Relaxed structures from a DFT study of the reaction O-WF5* + AlHMe2 → O-WHF4* + AlMe2F (ligand swap with a co-reactant; following O-H* + WF6 → O-WF5* + HF; the grafted W is bonded to one O of the surface) on α-cristobalite SiO2(101) with 4.9 single silanols per nm²

They can include metastable forms and reference structures, such as a clean host or a free molecule. Learned potentials proposed many of the starting structures, and made any amorphous part.

A slab (AlC2F5H22O64Si32W), relaxed in r2SCAN+rVV10 with the first 40 atoms held:
127
Lattice="12.8567 0 0 -2.0524 12.6918 0 0 0 25" pbc="T T F"
H 7.08 2.814 6
H 3.353 5.987 6
H -0.375 9.16 6
H 8.755 12.333 6
H 1.73 0.184 6.474
H 10.859 3.357 6.474
H 7.132 6.53 6.474
H 3.405 9.703 6.474
O 5.86 1.102 7.332
O 2.133 4.275 7.332
O 11.262 7.448 7.332
O 7.535 10.621 7.332
Si 6.589 2.542 7.355
Si 2.862 5.715 7.355
Si -0.866 8.888 7.355
Si 8.264 12.061 7.355
Si 2.254 0.294 7.843
O 9.266 0.518 7.774
Si 11.383 3.467 7.843
O 5.539 3.691 7.774
Si 7.656 6.64 7.843
O 1.812 6.864 7.774
Si 3.929 9.813 7.843
O 10.942 10.037 7.774
O 0 2.816 7.898
O 9.129 5.989 7.898
O 5.402 9.162 7.898
O 1.675 12.335 7.898
Si 5.232 0.017 8.345
O 2.383 1.84 8.29
Si 1.505 3.19 8.345
O 11.512 5.013 8.29
Si 10.634 6.363 8.345
O 7.785 8.186 8.29
Si 6.907 9.536 8.345
O 4.058 11.358 8.29
O 7.806 2.577 8.414
O 4.078 5.75 8.414
O 0.351 8.923 8.414
O 9.48 12.096 8.414
Si 9.103 1.72 8.842
Si 5.382 4.894 8.849
O 10.411 2.669 8.867
O 6.681 5.851 8.863
Si 1.649 8.064 8.856
O 2.952 9.022 8.864
Si 10.775 11.235 8.853
O -0.775 12.19 8.865
O 5.245 0.654 9.832
O 1.522 3.793 9.844
O 10.693 7.022 9.813
O 6.917 10.177 9.829
O 8.868 1.134 10.325
O 5.231 4.306 10.347
O 10.548 10.649 10.337
O 1.475 7.486 10.355
O 9.368 5.267 11.203
Si 4.649 0.359 11.297
Si 0.95 3.55 11.331
Si 10.08 6.718 11.269
O 5.569 8.457 11.266
Si 6.337 9.875 11.301
O 1.831 11.634 11.268
O 0.252 2.102 11.421
O 9.008 7.864 11.644
O 3.628 1.532 11.738
O -0.081 4.725 11.709
O 5.299 11.048 11.729
O 10.955 0.609 11.848
Si 9.506 1.299 11.802
Si 5.812 4.502 11.849
Si -1.744 10.787 11.85
Si 2.006 7.651 11.879
O -0.265 10.142 11.923
O 7.287 3.883 12.031
O 3.484 7.026 12.046
O 9.665 2.848 12.215
Si 8.835 4.228 12.331
O 5.888 6.052 12.263
O 2.116 9.209 12.301
Si 1.237 10.562 12.334
O -1.605 12.33 12.295
O 5.862 0.405 12.372
Si 12.429 0.996 12.403
O 2.193 3.639 12.38
O 11.252 6.762 12.378
Si 5.015 7.408 12.382
O 7.532 9.911 12.381
Si 3.493 2.776 12.746
Si 5.147 12.284 12.735
O 8.488 0.538 12.813
O 4.816 3.672 12.821
Si -0.309 5.898 12.812
Si 8.819 9.013 12.773
O 10.123 9.966 12.832
O 0.99 6.861 12.853
O 9.024 4.893 13.801
O 1.332 11.298 13.775
O 12.27 1.513 13.911
O 5.13 8.057 13.858
H 9.91 4.831 14.187
O 8.452 8.342 14.205
O 3.189 2.204 14.284
O -0.689 5.276 14.256
H 6.006 8.118 14.257
O 4.908 11.73 14.278
H 0.027 2.125 14.364
H 8.839 7.486 14.414
H 2.957 5.478 14.505
H 3.722 1.46 14.616
H -0.101 4.601 14.647
H 1.521 10.774 14.558
H 0.784 3.262 15.108
F 5.103 0.456 15.435
C 3.123 5.039 15.494
Al 2.325 3.265 15.697
H 4.204 5.026 15.663
F 3.065 10.568 15.854
W 4.346 11.907 16.013
H 2.703 5.748 16.216
F 7.594 0.582 16.305
F 5.529 10.663 16.652
H 2.237 1.071 17.041
C 2.59 2.09 17.232
H 3.642 2.019 17.523
F 3.702 12.229 17.717
H 2.046 2.445 18.112

A slab (AlC2F5H22O64Si32W), relaxed in r2SCAN+rVV10 with the first 40 atoms held:
127
Lattice="12.8567 0 0 -2.0524 12.6918 0 0 0 25" pbc="T T F"
H 7.08 2.814 6
H 3.353 5.987 6
H -0.375 9.16 6
H 8.755 12.333 6
H 1.73 0.184 6.474
H 10.859 3.357 6.474
H 7.132 6.53 6.474
H 3.405 9.703 6.474
O 5.86 1.102 7.332
O 2.133 4.275 7.332
O 11.262 7.448 7.332
O 7.535 10.621 7.332
Si 6.589 2.542 7.355
Si 2.862 5.715 7.355
Si -0.866 8.888 7.355
Si 8.264 12.061 7.355
Si 2.254 0.294 7.843
O 9.266 0.518 7.774
Si 11.383 3.467 7.843
O 5.539 3.691 7.774
Si 7.656 6.64 7.843
O 1.812 6.864 7.774
Si 3.929 9.813 7.843
O 10.942 10.037 7.774
O 0 2.816 7.898
O 9.129 5.989 7.898
O 5.402 9.162 7.898
O 1.675 12.335 7.898
Si 5.232 0.017 8.345
O 2.383 1.84 8.29
Si 1.505 3.19 8.345
O 11.512 5.013 8.29
Si 10.634 6.363 8.345
O 7.785 8.186 8.29
Si 6.907 9.536 8.345
O 4.058 11.358 8.29
O 7.806 2.577 8.414
O 4.078 5.75 8.414
O 0.351 8.923 8.414
O 9.48 12.096 8.414
Si 9.105 1.719 8.844
Si 5.381 4.894 8.846
O 10.41 2.67 8.865
O 6.679 5.852 8.865
Si 1.646 8.064 8.851
O 2.953 9.017 8.866
Si 10.778 11.236 8.851
O -0.774 12.192 8.864
O 5.255 0.661 9.829
O 1.537 3.81 9.836
O 10.681 7.027 9.813
O 6.914 10.139 9.848
O 8.895 1.128 10.331
O 5.219 4.296 10.338
O 1.433 7.477 10.339
O 10.571 10.651 10.336
O 9.402 5.272 11.233
Si 4.7 0.331 11.302
Si 0.98 3.541 11.323
Si 10.106 6.726 11.288
O 1.937 11.58 11.265
O 0.288 2.091 11.379
O 5.616 8.449 11.389
Si 6.399 9.859 11.352
O -0.055 4.698 11.733
O 9.042 7.865 11.697
Si 9.55 1.3 11.802
O 3.638 1.458 11.773
Si 5.83 4.458 11.828
Si 2.022 7.605 11.841
Si -1.677 10.795 11.831
O 5.363 11.035 11.78
O 10.999 0.61 11.85
O 3.494 6.942 11.903
O -0.198 10.144 11.873
O 7.311 3.847 11.958
O 9.704 2.85 12.205
Si 8.843 4.212 12.325
O 5.884 5.998 12.289
O 2.165 9.151 12.294
Si 1.305 10.519 12.318
O -1.537 12.341 12.269
O 5.926 0.41 12.359
Si 12.483 0.995 12.381
O 2.232 3.607 12.362
O 11.311 6.766 12.359
Si 4.988 7.342 12.381
O 7.616 9.909 12.4
Si 3.519 2.731 12.743
O 8.544 0.544 12.828
O 4.859 3.602 12.802
Si -0.278 5.884 12.822
Si 8.917 9.032 12.823
O 10.212 9.992 12.835
Si 5.202 12.292 12.755
O 1.044 6.818 12.856
O 8.924 4.841 13.815
O 1.393 11.249 13.762
O 12.35 1.529 13.889
O 5.032 7.957 13.881
H 9.796 4.92 14.221
H 0.112 2.135 14.332
O 3.214 2.22 14.303
O -0.666 5.289 14.273
H 3.043 5.51 14.305
O 8.786 8.43 14.312
O 4.944 11.776 14.311
H 8.199 7.683 14.454
H 4.642 7.421 14.58
H 1.533 10.722 14.552
H 3.759 1.496 14.661
H -0.081 4.62 14.674
H 0.876 3.351 15.155
C 3.264 5.145 15.313
F 5.085 0.479 15.409
H 4.352 5.09 15.432
Al 2.438 3.389 15.67
F 3.126 10.595 15.891
H 2.888 5.893 16.019
W 4.36 11.982 16.032
F 7.557 0.704 16.304
F 5.57 10.801 16.734
H 2.426 1.34 17.229
C 2.807 2.364 17.287
H 3.88 2.297 17.497
F 3.673 12.33 17.716
H 2.346 2.816 18.17

A slab (AlC2F5H22O64Si32W), relaxed in r2SCAN+rVV10 with the first 40 atoms held:
127
Lattice="12.8567 0 0 -2.0524 12.6918 0 0 0 25" pbc="T T F"
H 7.08 2.814 6
H 3.353 5.987 6
H -0.375 9.16 6
H 8.755 12.333 6
H 1.73 0.184 6.474
H 10.859 3.357 6.474
H 7.132 6.53 6.474
H 3.405 9.703 6.474
O 5.86 1.102 7.332
O 2.133 4.275 7.332
O 11.262 7.448 7.332
O 7.535 10.621 7.332
Si 6.589 2.542 7.355
Si 2.862 5.715 7.355
Si -0.866 8.888 7.355
Si 8.264 12.061 7.355
Si 2.254 0.294 7.843
O 9.266 0.518 7.774
Si 11.383 3.467 7.843
O 5.539 3.691 7.774
Si 7.656 6.64 7.843
O 1.812 6.864 7.774
Si 3.929 9.813 7.843
O 10.942 10.037 7.774
O 0 2.816 7.898
O 9.129 5.989 7.898
O 5.402 9.162 7.898
O 1.675 12.335 7.898
Si 5.232 0.017 8.345
O 2.383 1.84 8.29
Si 1.505 3.19 8.345
O 11.512 5.013 8.29
Si 10.634 6.363 8.345
O 7.785 8.186 8.29
Si 6.907 9.536 8.345
O 4.058 11.358 8.29
O 7.806 2.577 8.414
O 4.078 5.75 8.414
O 0.351 8.923 8.414
O 9.48 12.096 8.414
Si 9.105 1.719 8.844
Si 5.38 4.894 8.844
O 10.41 2.671 8.866
O 6.679 5.852 8.866
Si 1.646 8.064 8.851
O 2.953 9.018 8.866
Si 10.778 11.236 8.851
O -0.774 12.192 8.864
O 5.255 0.665 9.828
O 1.537 3.811 9.836
O 10.677 7.026 9.813
O 6.913 10.141 9.847
O 8.896 1.125 10.329
O 5.217 4.291 10.335
O 1.44 7.478 10.341
O 10.572 10.651 10.337
O 9.398 5.281 11.247
Si 4.698 0.335 11.301
Si 0.978 3.546 11.323
Si 10.104 6.734 11.292
O 1.936 11.584 11.261
O 0.282 2.098 11.381
O 5.619 8.453 11.395
Si 6.397 9.865 11.35
O -0.054 4.706 11.732
O 9.045 7.879 11.698
Si 9.551 1.301 11.799
O 3.635 1.461 11.772
Si 5.833 4.454 11.823
Si 2.026 7.609 11.843
Si -1.674 10.798 11.831
O 5.359 11.04 11.775
O 10.999 0.607 11.852
O 3.498 6.947 11.914
O -0.196 10.146 11.875
O 7.311 3.839 11.951
O 9.708 2.852 12.197
Si 8.84 4.21 12.328
O 5.891 5.996 12.277
O 2.169 9.156 12.294
Si 1.308 10.523 12.316
O -1.533 12.345 12.265
O 5.922 0.415 12.359
Si 12.482 0.997 12.381
O 2.23 3.609 12.364
O 11.312 6.775 12.359
Si 4.997 7.338 12.382
O 7.614 9.921 12.399
Si 3.518 2.735 12.742
O 8.542 0.549 12.827
O 4.858 3.604 12.8
Si -0.278 5.892 12.822
Si 8.915 9.046 12.824
O 10.217 9.996 12.839
Si 5.2 12.297 12.751
O 1.046 6.825 12.858
O 8.907 4.818 13.825
O 1.4 11.257 13.758
O 12.349 1.527 13.89
O 5.057 7.939 13.889
H 9.775 4.93 14.231
H 0.112 2.131 14.333
O 3.216 2.225 14.303
O -0.665 5.297 14.273
H 3.047 5.514 14.31
O 8.774 8.452 14.316
O 4.944 11.777 14.306
H 8.06 7.835 14.494
H 1.533 10.729 14.55
H 4.654 7.401 14.581
H 3.755 1.494 14.659
H -0.082 4.628 14.675
H 0.88 3.354 15.162
C 3.273 5.147 15.316
F 5.108 0.486 15.426
H 4.362 5.083 15.427
Al 2.441 3.393 15.673
F 3.123 10.6 15.887
H 2.909 5.897 16.027
W 4.372 11.972 16.032
F 7.591 0.674 16.312
F 5.571 10.768 16.714
H 2.431 1.336 17.216
C 2.808 2.361 17.286
H 3.879 2.296 17.503
F 3.7 12.312 17.723
H 2.338 2.802 18.17

A slab (AlC2F5H22O64Si32W), relaxed in r2SCAN+rVV10 with the first 40 atoms held:
127
Lattice="12.8567 0 0 -2.0524 12.6918 0 0 0 25" pbc="T T F"
H 7.08 2.814 6
H 3.353 5.987 6
H -0.375 9.16 6
H 8.755 12.333 6
H 1.73 0.184 6.474
H 10.859 3.357 6.474
H 7.132 6.53 6.474
H 3.405 9.703 6.474
O 5.86 1.102 7.332
O 2.133 4.275 7.332
O 11.262 7.448 7.332
O 7.535 10.621 7.332
Si 6.589 2.542 7.355
Si 2.862 5.715 7.355
Si -0.866 8.888 7.355
Si 8.264 12.061 7.355
Si 2.254 0.294 7.843
O 9.266 0.518 7.774
Si 11.383 3.467 7.843
O 5.539 3.691 7.774
Si 7.656 6.64 7.843
O 1.812 6.864 7.774
Si 3.929 9.813 7.843
O 10.942 10.037 7.774
O 0 2.816 7.898
O 9.129 5.989 7.898
O 5.402 9.162 7.898
O 1.675 12.335 7.898
Si 5.232 0.017 8.345
O 2.383 1.84 8.29
Si 1.505 3.19 8.345
O 11.512 5.013 8.29
Si 10.634 6.363 8.345
O 7.785 8.186 8.29
Si 6.907 9.536 8.345
O 4.058 11.358 8.29
O 7.806 2.577 8.414
O 4.078 5.75 8.414
O 0.351 8.923 8.414
O 9.48 12.096 8.414
Si 9.109 1.72 8.843
Si 5.38 4.892 8.85
Si 10.778 11.238 8.845
O 10.405 2.681 8.865
O 6.68 5.849 8.864
Si 1.646 8.064 8.856
O 2.952 9.017 8.865
O -0.774 12.191 8.864
O 5.25 0.644 9.834
O 1.551 3.839 9.821
O 10.637 7.024 9.814
O 6.914 10.15 9.842
O 8.945 1.128 10.339
O 5.231 4.281 10.339
O 10.549 10.658 10.327
O 1.426 7.494 10.353
O 0.13 2.154 11.223
Si 4.616 0.397 11.297
Si 0.901 3.575 11.269
O 9.223 5.396 11.291
Si 10.01 6.82 11.28
O 5.473 8.541 11.336
Si 6.312 9.919 11.323
O 1.815 11.659 11.295
O -0.135 4.766 11.611
O 3.601 1.595 11.661
O 9 8.008 11.656
O 5.313 11.153 11.675
Si 9.492 1.36 11.843
Si -1.739 10.854 11.829
Si 5.705 4.512 11.869
Si 1.956 7.651 11.878
O -0.281 10.176 11.937
O 3.427 7.016 12.013
O 10.947 0.726 12.086
O 7.188 3.904 12.146
O 9.613 2.939 12.17
O 5.828 6.077 12.211
O -1.559 12.419 12.192
Si 12.5 1.087 12.347
Si 8.734 4.271 12.327
O 2.078 9.205 12.309
O 5.816 0.452 12.391
O 2.057 3.587 12.399
O 11.21 6.81 12.355
Si 4.947 7.422 12.39
O 7.484 9.952 12.426
Si 1.226 10.578 12.355
Si -0.369 5.905 12.737
Si 5.116 12.344 12.728
O 8.428 0.644 12.829
Si 3.384 2.746 12.787
O 4.665 3.734 12.822
Si 8.828 9.133 12.83
O 10.09 10.141 12.836
O 0.937 6.846 12.853
O -0.157 1.741 13.822
O 1.319 11.285 13.807
O 9.026 4.852 13.871
O 5.082 7.991 13.894
H 9.974 4.999 14.082
O 12.011 5.2 14.133
H 0.721 1.653 14.216
O 3.056 2.109 14.239
O 4.92 11.714 14.241
O 8.759 8.5 14.299
H -0.388 4.408 14.433
H 5.687 7.505 14.479
H 8.096 7.825 14.538
H 1.585 10.762 14.569
H 3.698 1.528 14.663
H 6.349 3.293 14.729
H 7.106 6.572 14.914
Al 7.916 5.241 15.458
F 5.235 0.336 15.657
C 6.805 3.642 15.658
F 3.111 10.423 15.763
W 4.448 11.699 16.014
H 7.406 2.819 16.057
H 9.975 6.514 16.348
F 7.787 0.262 16.41
H 5.985 3.805 16.365
F 5.598 10.332 16.434
C 9.349 5.692 16.707
H 10.008 4.839 16.904
H 8.953 6.005 17.678
F 3.91 11.825 17.78

A slab (F5H15O64Si32W), relaxed in r2SCAN+rVV10 with the first 40 atoms held:
117
Lattice="12.8567 0 0 -2.0524 12.6918 0 0 0 25" pbc="T T F"
H 7.08 2.814 6
H 3.353 5.987 6
H -0.375 9.16 6
H 8.755 12.333 6
H 1.73 0.184 6.474
H 10.859 3.357 6.474
H 7.132 6.53 6.474
H 3.405 9.703 6.474
O 5.86 1.102 7.332
O 2.133 4.275 7.332
O 11.262 7.448 7.332
O 7.535 10.621 7.332
Si 6.589 2.542 7.355
Si 2.862 5.715 7.355
Si -0.866 8.888 7.355
Si 8.264 12.061 7.355
Si 2.254 0.294 7.843
O 9.266 0.518 7.774
Si 11.383 3.467 7.843
O 5.539 3.691 7.774
Si 7.656 6.64 7.843
O 1.812 6.864 7.774
Si 3.929 9.813 7.843
O 10.942 10.037 7.774
O 0 2.816 7.898
O 9.129 5.989 7.898
O 5.402 9.162 7.898
O 1.675 12.335 7.898
Si 5.232 0.017 8.345
O 2.383 1.84 8.29
Si 1.505 3.19 8.345
O 11.512 5.013 8.29
Si 10.634 6.363 8.345
O 7.785 8.186 8.29
Si 6.907 9.536 8.345
O 4.058 11.358 8.29
O 7.806 2.577 8.414
O 4.078 5.75 8.414
O 0.351 8.923 8.414
O 9.48 12.096 8.414
Si 9.109 1.722 8.847
Si 10.775 11.236 8.85
O 10.409 2.678 8.864
Si 5.378 4.892 8.854
O 6.679 5.849 8.863
Si 1.649 8.064 8.854
O 2.952 9.021 8.865
O -0.774 12.188 8.866
O 5.248 0.637 9.837
O 1.539 3.828 9.826
O 10.668 7.016 9.817
O 6.912 10.17 9.831
O 8.944 1.148 10.349
O 10.529 10.657 10.334
O 5.201 4.31 10.351
O 1.453 7.491 10.352
O 0.143 2.13 11.248
O 9.216 5.344 11.21
Si 4.588 0.398 11.288
Si 0.893 3.565 11.277
Si 10.004 6.758 11.258
O 5.497 8.51 11.294
Si 6.288 9.916 11.294
O 1.752 11.677 11.28
O 3.592 1.611 11.643
O -0.146 4.752 11.62
O 8.983 7.956 11.607
O 5.274 11.13 11.656
Si 11.071 10.824 11.85
Si 9.465 1.382 11.865
Si 5.698 4.519 11.881
Si 1.946 7.672 11.886
O -0.32 10.165 11.965
O 10.92 0.745 12.117
O 7.173 3.904 12.108
O 3.42 7.054 12.087
O 9.577 2.944 12.238
O -1.626 12.382 12.245
O 5.811 6.082 12.257
O 2.056 9.232 12.296
O 5.776 0.42 12.398
Si 12.477 1.082 12.377
O 2.055 3.602 12.402
Si 8.714 4.305 12.354
O 11.167 6.76 12.381
Si 4.953 7.444 12.399
O 7.465 9.956 12.398
Si 1.188 10.593 12.35
Si 5.086 12.324 12.712
O 8.395 0.621 12.817
Si 3.377 2.751 12.781
O 4.662 3.729 12.839
Si -0.377 5.892 12.751
O 0.904 6.876 12.835
Si 8.769 9.071 12.766
O 10.052 10.054 12.841
O -0.157 1.74 13.847
O 8.928 4.993 13.815
O 1.296 11.304 13.802
O 5.075 8.076 13.884
H 0.737 1.675 14.209
O 3.031 2.082 14.218
H 9.825 4.94 14.173
O -0.748 5.199 14.177
O 8.427 8.356 14.182
O 4.903 11.673 14.22
H 8.744 7.458 14.324
H 5.954 8.184 14.266
H -0.303 4.379 14.411
H 3.62 1.415 14.586
H 1.578 10.772 14.552
F 5.216 0.188 15.735
F 3.118 10.285 15.679
W 4.451 11.552 15.99
F 5.634 10.18 16.303
F 7.765 0.119 16.447
F 3.945 11.543 17.771

A slab (F4H16O64Si32W), relaxed in r2SCAN+rVV10 with the first 40 atoms held:
117
Lattice="12.8567 0 0 -2.0524 12.6918 0 0 0 25" pbc="T T F"
H 7.08 2.814 6
H 3.353 5.987 6
H -0.375 9.16 6
H 8.755 12.333 6
H 1.73 0.184 6.474
H 10.859 3.357 6.474
H 7.132 6.53 6.474
H 3.405 9.703 6.474
O 5.86 1.102 7.332
O 2.133 4.275 7.332
O 11.262 7.448 7.332
O 7.535 10.621 7.332
Si 6.589 2.542 7.355
Si 2.862 5.715 7.355
Si -0.866 8.888 7.355
Si 8.264 12.061 7.355
Si 2.254 0.294 7.843
O 9.266 0.518 7.774
Si 11.383 3.467 7.843
O 5.539 3.691 7.774
Si 7.656 6.64 7.843
O 1.812 6.864 7.774
Si 3.929 9.813 7.843
O 10.942 10.037 7.774
O 0 2.816 7.898
O 9.129 5.989 7.898
O 5.402 9.162 7.898
O 1.675 12.335 7.898
Si 5.232 0.017 8.345
O 2.383 1.84 8.29
Si 1.505 3.19 8.345
O 11.512 5.013 8.29
Si 10.634 6.363 8.345
O 7.785 8.186 8.29
Si 6.907 9.536 8.345
O 4.058 11.358 8.29
O 7.806 2.577 8.414
O 4.078 5.75 8.414
O 0.351 8.923 8.414
O 9.48 12.096 8.414
Si 9.106 1.72 8.854
O 10.408 2.675 8.864
Si 5.378 4.895 8.857
O 6.681 5.848 8.863
Si 1.653 8.064 8.857
O 2.951 9.024 8.862
Si 10.774 11.237 8.852
O -0.776 12.188 8.864
O 5.256 0.643 9.834
O 1.511 3.827 9.828
O 10.665 7.011 9.817
O 6.937 10.177 9.818
O 10.516 10.668 10.339
O 8.919 1.16 10.36
O 5.187 4.362 10.373
O 1.506 7.475 10.357
O 9.162 5.379 11.225
Si 9.96 6.79 11.244
Si 6.239 9.968 11.245
O 1.606 11.789 11.238
Si 4.547 0.446 11.268
O 0.04 2.205 11.277
Si 0.836 3.617 11.275
O 5.408 8.576 11.253
O 8.946 8.014 11.531
O 5.238 11.205 11.513
O 3.611 1.72 11.578
O -0.162 4.848 11.597
Si 9.371 1.396 11.899
Si 5.634 4.596 11.916
Si 1.905 7.77 11.904
Si 10.995 10.873 11.872
O -0.399 10.233 12.053
O 10.834 0.792 12.183
O 7.104 3.996 12.183
O 1.991 9.355 12.167
O -1.72 12.439 12.239
O 9.466 2.964 12.264
O 5.738 6.168 12.29
O 3.373 7.205 12.277
Si 1.118 10.697 12.339
O 5.693 0.384 12.42
Si 12.392 1.142 12.403
O 1.996 3.643 12.403
Si 8.66 4.355 12.385
O 11.101 6.81 12.388
Si 4.93 7.554 12.418
O 7.382 9.973 12.384
Si -0.417 5.971 12.741
Si 8.697 9.091 12.719
Si 5.012 12.278 12.696
O 8.294 0.616 12.832
Si 3.33 2.798 12.755
O 0.831 6.995 12.831
O 9.957 10.095 12.842
O 4.576 3.825 12.864
O 8.919 5.059 13.833
O 1.294 11.42 13.779
O -0.21 1.787 13.874
O 5.318 8.268 13.866
O 2.988 2.034 14.148
H 6.27 8.215 14.089
O 8.317 8.284 14.081
O 4.844 11.402 14.074
H 0.697 1.741 14.206
H 9.823 5.003 14.174
O -0.773 5.257 14.159
H 8.691 7.404 14.211
H 3.394 1.176 14.314
H -0.306 4.451 14.399
H 1.692 10.943 14.517
F 3.058 9.267 14.662
F 6.434 9.981 15.435
W 4.576 10.13 15.398
F 3.118 11.188 15.987
F 4.576 8.682 16.545
H 5.004 10.947 16.8

A slab (F4H16O64Si32W), relaxed in r2SCAN+rVV10 with the first 40 atoms held:
117
Lattice="12.8567 0 0 -2.0524 12.6918 0 0 0 25" pbc="T T F"
H 7.08 2.814 6
H 3.353 5.987 6
H -0.375 9.16 6
H 8.755 12.333 6
H 1.73 0.184 6.474
H 10.859 3.357 6.474
H 7.132 6.53 6.474
H 3.405 9.703 6.474
O 5.86 1.102 7.332
O 2.133 4.275 7.332
O 11.262 7.448 7.332
O 7.535 10.621 7.332
Si 6.589 2.542 7.355
Si 2.862 5.715 7.355
Si -0.866 8.888 7.355
Si 8.264 12.061 7.355
Si 2.254 0.294 7.843
O 9.266 0.518 7.774
Si 11.383 3.467 7.843
O 5.539 3.691 7.774
Si 7.656 6.64 7.843
O 1.812 6.864 7.774
Si 3.929 9.813 7.843
O 10.942 10.037 7.774
O 0 2.816 7.898
O 9.129 5.989 7.898
O 5.402 9.162 7.898
O 1.675 12.335 7.898
Si 5.232 0.017 8.345
O 2.383 1.84 8.29
Si 1.505 3.19 8.345
O 11.512 5.013 8.29
Si 10.634 6.363 8.345
O 7.785 8.186 8.29
Si 6.907 9.536 8.345
O 4.058 11.358 8.29
O 7.806 2.577 8.414
O 4.078 5.75 8.414
O 0.351 8.923 8.414
O 9.48 12.096 8.414
Si 9.106 1.719 8.855
O 10.408 2.674 8.864
Si 5.378 4.889 8.85
O 6.678 5.848 8.863
Si 1.653 8.064 8.856
O 2.95 9.027 8.863
Si 10.78 11.239 8.851
O -0.773 12.193 8.865
O 5.233 0.68 9.812
O 1.52 3.833 9.824
O 10.657 7.011 9.82
O 6.9 10.186 9.824
O 5.195 4.271 10.331
O 8.924 1.147 10.358
O 1.492 7.495 10.36
O 10.585 10.673 10.352
O 9.198 5.364 11.244
Si 4.566 0.474 11.257
O 0.067 2.19 11.263
Si 0.848 3.61 11.269
Si 9.984 6.78 11.264
O 5.457 8.556 11.286
Si 6.252 9.96 11.283
O 1.726 11.747 11.268
O 3.552 1.676 11.605
O -0.159 4.829 11.597
O 8.974 7.997 11.59
O 5.24 11.176 11.632
Si 9.41 1.372 11.89
Si 5.684 4.523 11.855
Si 1.963 7.713 11.899
Si 11.064 10.882 11.883
O 10.874 0.748 12.144
O 7.15 3.906 12.12
O 5.811 6.097 12.145
O -0.316 10.269 12.116
O 9.536 2.939 12.248
O 3.426 7.107 12.179
O 2.069 9.293 12.241
Si 1.228 10.649 12.348
O -1.653 12.448 12.264
O 5.754 0.508 12.352
Si 12.418 1.135 12.393
O 2.005 3.638 12.399
Si 8.689 4.309 12.374
O 11.146 6.81 12.389
Si 4.987 7.462 12.399
O 7.438 9.994 12.38
Si -0.386 5.953 12.747
Si 8.743 9.114 12.744
Si 5.01 12.337 12.727
O 8.35 0.603 12.849
Si 3.341 2.802 12.761
O 4.625 3.779 12.83
O 0.887 6.948 12.833
O 10.024 10.101 12.84
O 8.901 4.983 13.84
O 1.525 11.284 13.849
O -0.219 1.794 13.863
O 5.269 8.013 13.886
H 1.034 12.082 14.083
H 0.682 1.782 14.213
O 2.991 2.1 14.181
H 9.795 4.925 14.203
O -0.745 5.248 14.167
H 6.188 8.108 14.169
O 8.383 8.393 14.156
O 4.641 11.647 14.169
H -0.268 4.452 14.419
H 8.787 7.542 14.351
H 3.691 1.681 14.705
F 3.26 9.64 14.927
F 4.703 0.414 15.366
W 3.458 11.358 15.572
F 1.913 11.097 16.553
F 4.568 12.415 16.626
H 4.141 10.389 16.763

A slab (F4H16O64Si32W), relaxed in r2SCAN+rVV10 with the first 40 atoms held:
117
Lattice="12.8567 0 0 -2.0524 12.6918 0 0 0 25" pbc="T T F"
H 7.08 2.814 6
H 3.353 5.987 6
H -0.375 9.16 6
H 8.755 12.333 6
H 1.73 0.184 6.474
H 10.859 3.357 6.474
H 7.132 6.53 6.474
H 3.405 9.703 6.474
O 5.86 1.102 7.332
O 2.133 4.275 7.332
O 11.262 7.448 7.332
O 7.535 10.621 7.332
Si 6.589 2.542 7.355
Si 2.862 5.715 7.355
Si -0.866 8.888 7.355
Si 8.264 12.061 7.355
Si 2.254 0.294 7.843
O 9.266 0.518 7.774
Si 11.383 3.467 7.843
O 5.539 3.691 7.774
Si 7.656 6.64 7.843
O 1.812 6.864 7.774
Si 3.929 9.813 7.843
O 10.942 10.037 7.774
O 0 2.816 7.898
O 9.129 5.989 7.898
O 5.402 9.162 7.898
O 1.675 12.335 7.898
Si 5.232 0.017 8.345
O 2.383 1.84 8.29
Si 1.505 3.19 8.345
O 11.512 5.013 8.29
Si 10.634 6.363 8.345
O 7.785 8.186 8.29
Si 6.907 9.536 8.345
O 4.058 11.358 8.29
O 7.806 2.577 8.414
O 4.078 5.75 8.414
O 0.351 8.923 8.414
O 9.48 12.096 8.414
Si 9.109 1.721 8.847
Si 10.775 11.236 8.849
O 10.408 2.678 8.864
Si 5.378 4.892 8.854
O 6.679 5.849 8.862
Si 1.65 8.065 8.855
O 2.953 9.021 8.864
O -0.774 12.187 8.866
O 5.246 0.642 9.834
O 1.538 3.826 9.828
O 10.667 7.016 9.817
O 6.913 10.172 9.83
O 8.945 1.145 10.349
O 10.523 10.652 10.331
O 5.203 4.311 10.351
O 1.46 7.498 10.356
O 9.217 5.343 11.212
Si 4.589 0.4 11.286
O 0.143 2.129 11.252
Si 0.896 3.563 11.281
Si 10.003 6.757 11.259
O 5.5 8.512 11.294
Si 6.29 9.919 11.292
O 1.76 11.674 11.276
O 3.59 1.61 11.645
O -0.142 4.752 11.625
O 8.982 7.954 11.609
O 5.274 11.132 11.654
Si 11.072 10.818 11.843
Si 9.468 1.379 11.864
Si 5.698 4.519 11.882
Si 1.948 7.679 11.892
O -0.319 10.157 11.945
O 10.922 0.742 12.117
O 7.174 3.905 12.11
O 3.422 7.065 12.102
O 9.578 2.942 12.234
O -1.623 12.376 12.235
O 5.81 6.083 12.258
O 2.054 9.238 12.31
Si 1.183 10.598 12.346
O 5.783 0.429 12.389
Si 12.481 1.075 12.377
O 2.056 3.597 12.407
Si 8.716 4.303 12.355
O 11.167 6.758 12.381
Si 4.959 7.448 12.403
O 7.468 9.961 12.394
Si 5.088 12.329 12.706
O 8.402 0.617 12.821
Si 3.38 2.747 12.787
O 4.663 3.729 12.839
Si -0.375 5.894 12.752
O 0.905 6.878 12.835
Si 8.769 9.073 12.764
O 10.057 10.049 12.84
O 8.935 4.985 13.818
O 1.27 11.336 13.782
O -0.151 1.721 13.851
O 5.101 8.084 13.887
H 0.745 1.659 14.21
O 3.042 2.079 14.225
H 9.834 4.934 14.17
O -0.749 5.208 14.181
H 5.992 8.184 14.246
O 8.415 8.362 14.18
O 4.882 11.653 14.207
H 8.762 7.479 14.343
H -0.278 4.41 14.439
H 3.645 1.427 14.603
H 1.448 10.835 14.584
F 5.099 0.183 15.61
F 2.789 10.436 15.933
W 4.331 11.539 15.939
H 7.254 0.278 16.258
F 5.726 10.397 16.27
F 4.127 11.648 17.778
